Relaxed structures from a DFT study of the reaction P (adatom) + Sb (top layer) → P (top layer) + Sb (adatom) (incorporation of an adatom) on clean Si(001)-2×1, with its top layer of Sb

They can include metastable forms and reference structures, such as a clean host or a free molecule. Learned potentials proposed many of the starting structures, and made any amorphous part.

A slab (H32PSb16Si96, net moment 1 μB), relaxed in r2SCAN+rVV10 with the first 64 atoms held:
145
Lattice="15.3748 0 0 0 15.3748 0 0 0 25" pbc="T T F"
H 1.922 0.789 6
H 5.766 0.789 6
H 9.609 0.789 6
H 13.453 0.789 6
H 1.922 3.055 6
H 5.766 3.055 6
H 9.609 3.055 6
H 13.453 3.055 6
H 1.922 4.633 6
H 5.766 4.633 6
H 9.609 4.633 6
H 13.453 4.633 6
H 1.922 6.899 6
H 5.766 6.899 6
H 9.609 6.899 6
H 13.453 6.899 6
H 1.922 8.476 6
H 5.766 8.476 6
H 9.609 8.476 6
H 13.453 8.476 6
H 1.922 10.742 6
H 5.766 10.742 6
H 9.609 10.742 6
H 13.453 10.742 6
H 1.922 12.32 6
H 5.766 12.32 6
H 9.609 12.32 6
H 13.453 12.32 6
H 1.922 14.586 6
H 5.766 14.586 6
H 9.609 14.586 6
H 13.453 14.586 6
Si 1.922 1.922 6.968
Si 5.766 1.922 6.968
Si 9.609 1.922 6.968
Si 13.453 1.922 6.968
Si 1.922 5.766 6.968
Si 5.766 5.766 6.968
Si 9.609 5.766 6.968
Si 13.453 5.766 6.968
Si 1.922 9.609 6.968
Si 5.766 9.609 6.968
Si 9.609 9.609 6.968
Si 13.453 9.609 6.968
Si 1.922 13.453 6.968
Si 5.766 13.453 6.968
Si 9.609 13.453 6.968
Si 13.453 13.453 6.968
Si 0 1.922 8.327
Si 3.844 1.922 8.327
Si 7.687 1.922 8.327
Si 11.531 1.922 8.327
Si 0 5.766 8.327
Si 3.844 5.766 8.327
Si 7.687 5.766 8.327
Si 11.531 5.766 8.327
Si 0 9.609 8.327
Si 3.844 9.609 8.327
Si 7.687 9.609 8.327
Si 11.531 9.609 8.327
Si 0 13.453 8.327
Si 3.844 13.453 8.327
Si 7.687 13.453 8.327
Si 11.531 13.453 8.327
Si 7.668 0.002 9.69
Si 11.55 0.002 9.69
Si 3.87 3.843 9.681
Si 7.657 3.844 9.684
Si 11.562 3.844 9.684
Si 15.348 3.843 9.681
Si 3.864 7.692 9.674
Si 7.672 7.683 9.693
Si 11.547 7.683 9.693
Si 15.354 7.692 9.674
Si 3.873 11.531 9.685
Si 7.659 11.531 9.685
Si 11.559 11.531 9.685
Si 15.345 11.531 9.685
Si 3.867 15.372 9.677
Si 15.351 15.372 9.677
Si 1.922 0.001 10.969
Si 9.609 0.019 11.006
Si 1.922 3.844 10.969
Si 9.609 3.845 10.968
Si 1.922 7.689 10.969
Si 9.61 7.652 11.018
Si 1.922 11.532 10.969
Si 9.609 11.525 10.974
Si 5.761 3.844 11.111
Si 13.457 3.844 11.111
Si 5.756 7.707 11.089
Si 13.463 7.706 11.089
Si 5.766 11.532 11.118
Si 13.452 11.532 11.118
Si 5.759 15.363 11.097
Si 13.459 15.363 11.097
Si 1.921 1.923 12.291
Si 9.609 1.96 12.331
Si 1.922 5.767 12.289
Si 1.922 9.61 12.289
Si 9.609 9.601 12.303
Si 1.922 13.454 12.29
Si 9.609 13.451 12.299
Si 9.61 5.71 12.362
Si 5.753 1.902 12.487
Si 13.465 1.901 12.487
Si 5.739 5.795 12.472
Si 13.479 5.795 12.473
Si 5.765 9.61 12.513
Si 13.453 9.609 12.513
Si 5.765 13.454 12.514
Si 13.453 13.454 12.514
Si 0.106 1.922 13.74
Si 3.738 1.921 13.739
Si 7.756 1.909 13.743
Si 11.462 1.907 13.742
Si 0.109 5.769 13.738
Si 3.735 5.769 13.738
Si 7.724 5.774 13.744
Si 11.495 5.773 13.746
Si 0.109 9.609 13.743
Si 3.734 9.609 13.743
Si 0.11 13.455 13.744
Si 3.734 13.455 13.744
Si 7.793 9.594 13.753
Si 11.425 9.594 13.754
Si 7.795 13.453 13.751
Si 11.423 13.452 13.75
Sb 0.446 0.003 15.427
Sb 3.398 0.003 15.427
Sb 8.137 0.002 15.437
Sb 11.079 0.001 15.437
Sb 0.437 3.846 15.423
Sb 3.41 3.845 15.421
Sb 7.436 3.833 15.421
Sb 11.789 3.829 15.419
Sb 0.446 7.687 15.426
Sb 3.398 7.686 15.426
Sb 8.142 7.672 15.447
Sb 11.075 7.672 15.449
Sb 0.446 11.531 15.426
Sb 3.397 11.531 15.426
Sb 8.133 11.525 15.431
Sb 11.084 11.525 15.431
P 9.614 4.42 16.556

A slab (H32PSb16Si96, net moment 1 μB), relaxed in r2SCAN+rVV10 with the first 64 atoms held:
145
Lattice="15.3748 0 0 0 15.3748 0 0 0 25" pbc="T T F"
H 1.922 0.789 6
H 5.766 0.789 6
H 9.609 0.789 6
H 13.453 0.789 6
H 1.922 3.055 6
H 5.766 3.055 6
H 9.609 3.055 6
H 13.453 3.055 6
H 1.922 4.633 6
H 5.766 4.633 6
H 9.609 4.633 6
H 13.453 4.633 6
H 1.922 6.899 6
H 5.766 6.899 6
H 9.609 6.899 6
H 13.453 6.899 6
H 1.922 8.476 6
H 5.766 8.476 6
H 9.609 8.476 6
H 13.453 8.476 6
H 1.922 10.742 6
H 5.766 10.742 6
H 9.609 10.742 6
H 13.453 10.742 6
H 1.922 12.32 6
H 5.766 12.32 6
H 9.609 12.32 6
H 13.453 12.32 6
H 1.922 14.586 6
H 5.766 14.586 6
H 9.609 14.586 6
H 13.453 14.586 6
Si 1.922 1.922 6.968
Si 5.766 1.922 6.968
Si 9.609 1.922 6.968
Si 13.453 1.922 6.968
Si 1.922 5.766 6.968
Si 5.766 5.766 6.968
Si 9.609 5.766 6.968
Si 13.453 5.766 6.968
Si 1.922 9.609 6.968
Si 5.766 9.609 6.968
Si 9.609 9.609 6.968
Si 13.453 9.609 6.968
Si 1.922 13.453 6.968
Si 5.766 13.453 6.968
Si 9.609 13.453 6.968
Si 13.453 13.453 6.968
Si 0 1.922 8.327
Si 3.844 1.922 8.327
Si 7.687 1.922 8.327
Si 11.531 1.922 8.327
Si 0 5.766 8.327
Si 3.844 5.766 8.327
Si 7.687 5.766 8.327
Si 11.531 5.766 8.327
Si 0 9.609 8.327
Si 3.844 9.609 8.327
Si 7.687 9.609 8.327
Si 11.531 9.609 8.327
Si 0 13.453 8.327
Si 3.844 13.453 8.327
Si 7.687 13.453 8.327
Si 11.531 13.453 8.327
Si 3.874 0 9.685
Si 7.657 0 9.686
Si 11.559 0 9.685
Si 15.346 0 9.686
Si 3.851 3.84 9.676
Si 7.679 3.841 9.676
Si 11.541 3.847 9.691
Si 15.364 3.847 9.691
Si 3.871 7.687 9.682
Si 7.658 7.687 9.681
Si 11.553 7.687 9.682
Si 15.351 7.687 9.682
Si 3.851 11.534 9.676
Si 7.679 11.534 9.676
Si 11.541 11.528 9.692
Si 15.365 11.527 9.692
Si 1.923 0 10.971
Si 9.608 0 10.971
Si 5.765 3.797 11.047
Si 1.93 3.878 11.017
Si 9.601 3.877 11.017
Si 1.924 7.687 10.975
Si 9.605 7.687 10.975
Si 1.93 11.497 11.017
Si 9.601 11.497 11.017
Si 5.765 11.578 11.047
Si 5.765 0 11.121
Si 13.452 0 11.118
Si 13.453 3.822 11.087
Si 5.765 7.688 11.105
Si 13.452 7.687 11.098
Si 13.453 11.552 11.087
Si 1.924 1.925 12.294
Si 9.606 1.925 12.294
Si 1.924 13.449 12.294
Si 9.606 13.45 12.294
Si 5.765 5.691 12.41
Si 1.939 5.819 12.364
Si 9.588 5.819 12.364
Si 1.94 9.555 12.364
Si 9.586 9.556 12.363
Si 5.765 9.684 12.411
Si 5.765 1.924 12.509
Si 13.453 1.921 12.516
Si 13.453 5.737 12.457
Si 13.452 9.637 12.459
Si 5.765 13.451 12.509
Si 13.452 13.453 12.516
Si 0.111 1.924 13.746
Si 3.736 1.93 13.747
Si 7.795 1.931 13.748
Si 11.42 1.924 13.746
Si 0.054 5.755 13.739
Si 3.839 5.773 13.746
Si 7.692 5.773 13.746
Si 11.476 5.754 13.738
Si 0.055 9.62 13.739
Si 3.839 9.602 13.747
Si 7.691 9.602 13.746
Si 11.475 9.621 13.739
Si 3.735 13.444 13.748
Si 7.794 13.445 13.747
Si 11.419 13.45 13.747
Si 0.111 13.45 13.746
Sb 0.454 0 15.432
Sb 3.405 0 15.43
Sb 8.129 0 15.43
Sb 11.079 0 15.431
Sb 0.446 3.85 15.432
Sb 11.076 3.849 15.432
Sb 3.397 3.86 15.43
Sb 8.126 3.861 15.431
Sb 0.268 7.687 15.428
Sb 4.279 7.687 15.426
Sb 7.249 7.688 15.425
Sb 11.258 7.686 15.426
Sb 0.446 11.525 15.432
Sb 3.397 11.514 15.431
Sb 8.126 11.515 15.431
Sb 11.075 11.524 15.433
P 13.451 7.725 16.697

A slab (H32PSb16Si96, net moment 1 μB), relaxed in r2SCAN+rVV10 with the first 64 atoms held:
145
Lattice="15.3748 0 0 0 15.3748 0 0 0 25" pbc="T T F"
H 1.922 0.789 6
H 5.766 0.789 6
H 9.609 0.789 6
H 13.453 0.789 6
H 1.922 3.055 6
H 5.766 3.055 6
H 9.609 3.055 6
H 13.453 3.055 6
H 1.922 4.633 6
H 5.766 4.633 6
H 9.609 4.633 6
H 13.453 4.633 6
H 1.922 6.899 6
H 5.766 6.899 6
H 9.609 6.899 6
H 13.453 6.899 6
H 1.922 8.476 6
H 5.766 8.476 6
H 9.609 8.476 6
H 13.453 8.476 6
H 1.922 10.742 6
H 5.766 10.742 6
H 9.609 10.742 6
H 13.453 10.742 6
H 1.922 12.32 6
H 5.766 12.32 6
H 9.609 12.32 6
H 13.453 12.32 6
H 1.922 14.586 6
H 5.766 14.586 6
H 9.609 14.586 6
H 13.453 14.586 6
Si 1.922 1.922 6.968
Si 5.766 1.922 6.968
Si 9.609 1.922 6.968
Si 13.453 1.922 6.968
Si 1.922 5.766 6.968
Si 5.766 5.766 6.968
Si 9.609 5.766 6.968
Si 13.453 5.766 6.968
Si 1.922 9.609 6.968
Si 5.766 9.609 6.968
Si 9.609 9.609 6.968
Si 13.453 9.609 6.968
Si 1.922 13.453 6.968
Si 5.766 13.453 6.968
Si 9.609 13.453 6.968
Si 13.453 13.453 6.968
Si 0 1.922 8.327
Si 3.844 1.922 8.327
Si 7.687 1.922 8.327
Si 11.531 1.922 8.327
Si 0 5.766 8.327
Si 3.844 5.766 8.327
Si 7.687 5.766 8.327
Si 11.531 5.766 8.327
Si 0 9.609 8.327
Si 3.844 9.609 8.327
Si 7.687 9.609 8.327
Si 11.531 9.609 8.327
Si 0 13.453 8.327
Si 3.844 13.453 8.327
Si 7.687 13.453 8.327
Si 11.531 13.453 8.327
Si 3.873 0 9.685
Si 7.659 0 9.685
Si 11.559 0 9.685
Si 15.345 0 9.685
Si 3.867 3.841 9.677
Si 7.668 3.846 9.69
Si 11.55 3.846 9.69
Si 15.352 3.841 9.677
Si 3.87 7.687 9.681
Si 7.656 7.688 9.684
Si 11.562 7.688 9.684
Si 15.348 7.687 9.681
Si 3.865 11.536 9.674
Si 7.671 11.527 9.693
Si 11.547 11.527 9.693
Si 15.354 11.535 9.674
Si 1.922 0.001 10.969
Si 1.922 3.845 10.969
Si 9.609 3.863 11.005
Si 1.922 7.688 10.969
Si 9.609 7.689 10.968
Si 1.922 11.532 10.969
Si 9.609 11.496 11.018
Si 9.609 15.37 10.973
Si 5.766 0.001 11.117
Si 13.452 0.001 11.118
Si 5.759 3.833 11.097
Si 13.459 3.832 11.097
Si 5.761 7.688 11.111
Si 13.457 7.688 11.111
Si 5.756 11.55 11.09
Si 13.462 11.549 11.09
Si 1.922 1.923 12.29
Si 9.609 1.921 12.298
Si 1.922 5.766 12.291
Si 9.609 5.804 12.33
Si 1.922 9.61 12.29
Si 9.609 13.446 12.301
Si 1.922 13.454 12.29
Si 9.609 9.553 12.363
Si 5.765 1.924 12.514
Si 13.454 1.924 12.514
Si 5.753 5.745 12.486
Si 13.466 5.745 12.486
Si 5.739 9.638 12.474
Si 13.479 9.638 12.474
Si 5.765 13.454 12.513
Si 13.453 13.453 12.513
Si 0.11 1.924 13.744
Si 3.734 1.924 13.744
Si 7.795 1.923 13.749
Si 11.423 1.922 13.749
Si 0.106 5.766 13.74
Si 3.738 5.765 13.739
Si 7.756 5.755 13.741
Si 11.463 5.754 13.741
Si 0.109 9.612 13.739
Si 3.735 9.612 13.739
Si 7.725 9.619 13.747
Si 11.494 9.618 13.748
Si 0.11 13.453 13.743
Si 3.734 13.453 13.743
Si 7.793 13.442 13.752
Si 11.425 13.441 13.752
Sb 0.446 0.001 15.426
Sb 3.397 0.001 15.426
Sb 0.446 3.847 15.427
Sb 3.398 3.847 15.427
Sb 8.138 3.848 15.435
Sb 11.081 3.847 15.434
Sb 0.436 7.689 15.422
Sb 3.408 7.688 15.422
Sb 7.431 7.677 15.421
Sb 11.788 7.675 15.422
Sb 0.446 11.53 15.426
Sb 3.398 11.53 15.426
Sb 8.142 11.52 15.446
Sb 11.076 11.519 15.447
Sb 8.134 15.371 15.431
Sb 11.085 15.371 15.431
P 9.61 8.261 16.554

A slab (H32PSb16Si96, net moment 1 μB), relaxed in r2SCAN+rVV10 with the first 64 atoms held:
145
Lattice="15.3748 0 0 0 15.3748 0 0 0 25" pbc="T T F"
H 1.922 0.789 6
H 5.766 0.789 6
H 9.609 0.789 6
H 13.453 0.789 6
H 1.922 3.055 6
H 5.766 3.055 6
H 9.609 3.055 6
H 13.453 3.055 6
H 1.922 4.633 6
H 5.766 4.633 6
H 9.609 4.633 6
H 13.453 4.633 6
H 1.922 6.899 6
H 5.766 6.899 6
H 9.609 6.899 6
H 13.453 6.899 6
H 1.922 8.476 6
H 5.766 8.476 6
H 9.609 8.476 6
H 13.453 8.476 6
H 1.922 10.742 6
H 5.766 10.742 6
H 9.609 10.742 6
H 13.453 10.742 6
H 1.922 12.32 6
H 5.766 12.32 6
H 9.609 12.32 6
H 13.453 12.32 6
H 1.922 14.586 6
H 5.766 14.586 6
H 9.609 14.586 6
H 13.453 14.586 6
Si 1.922 1.922 6.968
Si 5.766 1.922 6.968
Si 9.609 1.922 6.968
Si 13.453 1.922 6.968
Si 1.922 5.766 6.968
Si 5.766 5.766 6.968
Si 9.609 5.766 6.968
Si 13.453 5.766 6.968
Si 1.922 9.609 6.968
Si 5.766 9.609 6.968
Si 9.609 9.609 6.968
Si 13.453 9.609 6.968
Si 1.922 13.453 6.968
Si 5.766 13.453 6.968
Si 9.609 13.453 6.968
Si 13.453 13.453 6.968
Si 0 1.922 8.327
Si 3.844 1.922 8.327
Si 7.687 1.922 8.327
Si 11.531 1.922 8.327
Si 0 5.766 8.327
Si 3.844 5.766 8.327
Si 7.687 5.766 8.327
Si 11.531 5.766 8.327
Si 0 9.609 8.327
Si 3.844 9.609 8.327
Si 7.687 9.609 8.327
Si 11.531 9.609 8.327
Si 0 13.453 8.327
Si 3.844 13.453 8.327
Si 7.687 13.453 8.327
Si 11.531 13.453 8.327
Si 3.873 0 9.688
Si 7.658 0 9.687
Si 11.554 0 9.693
Si 15.342 0 9.687
Si 3.857 3.849 9.694
Si 7.676 3.847 9.691
Si 11.539 3.84 9.676
Si 15.368 3.84 9.676
Si 3.864 7.687 9.677
Si 7.665 7.687 9.68
Si 11.571 7.687 9.673
Si 15.35 7.687 9.681
Si 3.857 11.526 9.694
Si 7.676 11.528 9.691
Si 11.539 11.535 9.676
Si 15.368 11.535 9.676
Si 1.919 0 10.971
Si 9.601 0 10.985
Si 13.453 3.796 11.047
Si 1.914 3.878 11.017
Si 9.616 3.874 11.014
Si 1.92 7.687 10.975
Si 9.625 7.687 10.955
Si 1.914 11.497 11.017
Si 9.616 11.499 11.014
Si 13.453 11.578 11.047
Si 5.769 0 11.124
Si 13.449 0 11.124
Si 5.769 3.829 11.094
Si 5.76 7.687 11.089
Si 13.457 7.687 11.103
Si 5.769 11.546 11.094
Si 1.917 1.926 12.295
Si 9.601 1.932 12.306
Si 9.642 5.823 12.343
Si 9.641 9.551 12.344
Si 1.917 13.449 12.295
Si 9.601 13.443 12.305
Si 13.457 5.691 12.408
Si 1.905 5.818 12.363
Si 1.905 9.556 12.364
Si 13.457 9.684 12.409
Si 5.766 1.927 12.52
Si 13.449 1.925 12.512
Si 5.768 5.751 12.461
Si 5.767 9.624 12.46
Si 5.766 13.448 12.52
Si 13.449 13.449 12.512
Si 0.105 1.931 13.748
Si 3.731 1.924 13.747
Si 0.006 5.777 13.746
Si 3.787 5.763 13.743
Si 11.529 5.776 13.738
Si 7.762 5.856 13.728
Si 7.76 9.518 13.729
Si 0.005 9.598 13.746
Si 3.787 9.613 13.743
Si 11.528 9.598 13.738
Si 0.105 13.444 13.748
Si 3.731 13.45 13.747
Si 11.418 1.934 13.752
Si 7.791 1.959 13.767
Si 7.791 13.416 13.766
Si 11.418 13.439 13.752
P 8.032 7.687 15.027
Sb 0.439 0 15.43
Sb 3.389 0 15.432
Sb 8.137 0 15.438
Sb 11.085 -0.001 15.43
Sb 0.451 3.863 15.428
Sb 3.401 3.851 15.43
Sb 8.136 3.934 15.432
Sb 11.086 3.874 15.428
Sb 3.553 7.688 15.428
Sb 11.959 7.687 15.418
Sb 14.928 7.687 15.427
Sb 8.135 11.441 15.432
Sb 0.449 11.512 15.428
Sb 3.399 11.523 15.43
Sb 11.085 11.5 15.428
Sb 6.126 7.663 16.686

A slab (H32PSb16Si96, net moment 1 μB), relaxed in r2SCAN+rVV10 with the first 64 atoms held:
145
Lattice="15.3748 0 0 0 15.3748 0 0 0 25" pbc="T T F"
H 1.922 0.789 6
H 5.766 0.789 6
H 9.609 0.789 6
H 13.453 0.789 6
H 1.922 3.055 6
H 5.766 3.055 6
H 9.609 3.055 6
H 13.453 3.055 6
H 1.922 4.633 6
H 5.766 4.633 6
H 9.609 4.633 6
H 13.453 4.633 6
H 1.922 6.899 6
H 5.766 6.899 6
H 9.609 6.899 6
H 13.453 6.899 6
H 1.922 8.476 6
H 5.766 8.476 6
H 9.609 8.476 6
H 13.453 8.476 6
H 1.922 10.742 6
H 5.766 10.742 6
H 9.609 10.742 6
H 13.453 10.742 6
H 1.922 12.32 6
H 5.766 12.32 6
H 9.609 12.32 6
H 13.453 12.32 6
H 1.922 14.586 6
H 5.766 14.586 6
H 9.609 14.586 6
H 13.453 14.586 6
Si 1.922 1.922 6.968
Si 5.766 1.922 6.968
Si 9.609 1.922 6.968
Si 13.453 1.922 6.968
Si 1.922 5.766 6.968
Si 5.766 5.766 6.968
Si 9.609 5.766 6.968
Si 13.453 5.766 6.968
Si 1.922 9.609 6.968
Si 5.766 9.609 6.968
Si 9.609 9.609 6.968
Si 13.453 9.609 6.968
Si 1.922 13.453 6.968
Si 5.766 13.453 6.968
Si 9.609 13.453 6.968
Si 13.453 13.453 6.968
Si 0 1.922 8.327
Si 3.844 1.922 8.327
Si 7.687 1.922 8.327
Si 11.531 1.922 8.327
Si 0 5.766 8.327
Si 3.844 5.766 8.327
Si 7.687 5.766 8.327
Si 11.531 5.766 8.327
Si 0 9.609 8.327
Si 3.844 9.609 8.327
Si 7.687 9.609 8.327
Si 11.531 9.609 8.327
Si 0 13.453 8.327
Si 3.844 13.453 8.327
Si 7.687 13.453 8.327
Si 11.531 13.453 8.327
Si 7.673 0.004 9.695
Si 11.542 0.003 9.697
Si 3.872 3.846 9.685
Si 7.652 3.842 9.682
Si 11.563 3.843 9.684
Si 15.346 3.845 9.685
Si 3.859 7.692 9.668
Si 7.672 7.684 9.688
Si 11.555 7.684 9.682
Si 15.357 7.692 9.673
Si 3.876 11.529 9.689
Si 7.656 11.532 9.684
Si 11.56 11.532 9.686
Si 15.342 11.529 9.689
Si 3.868 15.37 9.678
Si 15.355 15.37 9.674
Si 1.923 0.001 10.969
Si 9.605 0.033 11.031
Si 1.922 3.845 10.971
Si 9.605 3.832 10.96
Si 1.922 7.687 10.97
Si 9.62 7.655 10.997
Si 1.922 11.53 10.97
Si 9.607 11.544 10.967
Si 5.765 3.849 11.119
Si 13.454 3.847 11.118
Si 5.75 7.705 11.075
Si 13.464 7.704 11.083
Si 5.772 11.525 11.128
Si 13.446 11.525 11.129
Si 5.762 15.359 11.098
Si 13.461 15.355 11.088
Si 1.923 1.923 12.292
Si 9.61 5.709 12.324
Si 1.922 5.766 12.294
Si 1.922 9.608 12.291
Si 9.612 9.609 12.268
Si 1.921 13.453 12.289
Si 9.603 13.455 12.314
Si 9.605 1.981 12.369
Si 5.751 1.898 12.482
Si 13.474 1.889 12.473
Si 5.751 5.813 12.475
Si 13.464 5.808 12.48
Si 5.77 9.59 12.516
Si 13.447 9.593 12.522
Si 5.767 13.449 12.52
Si 13.451 13.454 12.518
Si 0.106 1.921 13.738
Si 3.74 1.923 13.738
Si 0.102 5.768 13.738
Si 3.741 5.771 13.739
Si 11.462 5.769 13.742
Si 7.759 5.88 13.73
Si 7.819 9.501 13.735
Si 0.109 9.604 13.746
Si 3.735 9.602 13.746
Si 11.401 9.59 13.748
Si 0.11 13.455 13.745
Si 3.733 13.454 13.744
Si 11.492 1.922 13.75
Si 7.73 1.96 13.769
Si 7.79 13.425 13.772
Si 11.423 13.456 13.761
P 8.137 7.681 15.067
Sb 0.448 0.004 15.426
Sb 3.399 0.004 15.425
Sb 8.132 0.016 15.446
Sb 11.074 0.016 15.444
Sb 0.433 3.845 15.42
Sb 3.417 3.846 15.419
Sb 7.305 3.944 15.388
Sb 11.956 3.854 15.385
Sb 0.446 7.683 15.427
Sb 3.392 7.683 15.432
Sb 10.762 7.66 15.387
Sb 8.137 11.447 15.433
Sb 0.446 11.53 15.425
Sb 3.398 11.529 15.425
Sb 11.087 11.514 15.433
Sb 9.629 3.813 16.999

A slab (H32PSb16Si96, net moment 1 μB), relaxed in r2SCAN+rVV10 with the first 64 atoms held:
145
Lattice="15.3748 0 0 0 15.3748 0 0 0 25" pbc="T T F"
H 1.922 0.789 6
H 5.766 0.789 6
H 9.609 0.789 6
H 13.453 0.789 6
H 1.922 3.055 6
H 5.766 3.055 6
H 9.609 3.055 6
H 13.453 3.055 6
H 1.922 4.633 6
H 5.766 4.633 6
H 9.609 4.633 6
H 13.453 4.633 6
H 1.922 6.899 6
H 5.766 6.899 6
H 9.609 6.899 6
H 13.453 6.899 6
H 1.922 8.476 6
H 5.766 8.476 6
H 9.609 8.476 6
H 13.453 8.476 6
H 1.922 10.742 6
H 5.766 10.742 6
H 9.609 10.742 6
H 13.453 10.742 6
H 1.922 12.32 6
H 5.766 12.32 6
H 9.609 12.32 6
H 13.453 12.32 6
H 1.922 14.586 6
H 5.766 14.586 6
H 9.609 14.586 6
H 13.453 14.586 6
Si 1.922 1.922 6.968
Si 5.766 1.922 6.968
Si 9.609 1.922 6.968
Si 13.453 1.922 6.968
Si 1.922 5.766 6.968
Si 5.766 5.766 6.968
Si 9.609 5.766 6.968
Si 13.453 5.766 6.968
Si 1.922 9.609 6.968
Si 5.766 9.609 6.968
Si 9.609 9.609 6.968
Si 13.453 9.609 6.968
Si 1.922 13.453 6.968
Si 5.766 13.453 6.968
Si 9.609 13.453 6.968
Si 13.453 13.453 6.968
Si 0 1.922 8.327
Si 3.844 1.922 8.327
Si 7.687 1.922 8.327
Si 11.531 1.922 8.327
Si 0 5.766 8.327
Si 3.844 5.766 8.327
Si 7.687 5.766 8.327
Si 11.531 5.766 8.327
Si 0 9.609 8.327
Si 3.844 9.609 8.327
Si 7.687 9.609 8.327
Si 11.531 9.609 8.327
Si 0 13.453 8.327
Si 3.844 13.453 8.327
Si 7.687 13.453 8.327
Si 11.531 13.453 8.327
Si 3.874 0 9.69
Si 7.658 0 9.689
Si 11.555 0 9.691
Si 15.347 0 9.688
Si 7.661 3.838 9.671
Si 11.552 3.838 9.672
Si 15.358 3.849 9.694
Si 3.862 3.851 9.698
Si 3.871 7.687 9.68
Si 7.66 7.687 9.678
Si 11.565 7.687 9.671
Si 15.347 7.687 9.682
Si 3.862 11.524 9.698
Si 7.661 11.537 9.672
Si 11.552 11.537 9.672
Si 15.359 11.526 9.694
Si 9.619 7.687 10.948
Si 1.923 0 10.978
Si 9.604 0 10.982
Si 9.605 3.831 10.956
Si 1.921 3.88 11.022
Si 1.922 7.687 10.97
Si 1.922 11.494 11.022
Si 9.605 11.543 10.956
Si 5.768 0 11.128
Si 13.453 0 11.12
Si 5.78 3.836 11.101
Si 13.44 3.827 11.091
Si 5.764 7.687 11.101
Si 13.451 7.688 11.103
Si 5.78 11.539 11.101
Si 13.441 11.548 11.09
Si 1.922 1.928 12.302
Si 9.603 1.926 12.298
Si 9.61 5.759 12.254
Si 9.61 9.615 12.254
Si 1.922 13.446 12.302
Si 9.603 13.448 12.298
Si 1.92 5.825 12.363
Si 1.92 9.55 12.363
Si 5.771 1.93 12.521
Si 13.449 1.924 12.516
Si 13.431 5.743 12.47
Si 5.794 5.756 12.485
Si 5.794 9.619 12.485
Si 13.431 9.633 12.471
Si 5.77 13.445 12.522
Si 13.449 13.451 12.516
Si 11.418 1.928 13.748
Si 0.038 5.769 13.75
Si 11.41 5.763 13.716
Si 7.826 5.872 13.727
Si 7.826 9.503 13.727
Si 0.038 9.607 13.75
Si 11.41 9.611 13.716
Si 11.418 13.446 13.748
Si 0.106 1.931 13.753
Si 3.736 1.931 13.754
Si 7.797 1.963 13.763
Si 3.801 5.774 13.754
Si 3.801 9.6 13.755
Si 0.106 13.444 13.753
Si 3.736 13.443 13.754
Si 7.797 13.412 13.763
P 8.161 7.687 15.055
Sb 0.448 0 15.433
Sb 3.398 0 15.435
Sb 8.134 0 15.431
Sb 11.083 0 15.428
Sb 0.447 3.862 15.441
Sb 3.386 3.861 15.44
Sb 8.142 3.933 15.429
Sb 11.09 3.864 15.424
Sb 4.232 7.686 15.417
Sb 10.821 7.687 15.351
Sb 14.916 7.688 15.385
Sb 8.142 11.442 15.429
Sb 0.447 11.513 15.442
Sb 3.386 11.513 15.44
Sb 11.09 11.51 15.424
Sb 1.873 7.689 17.001
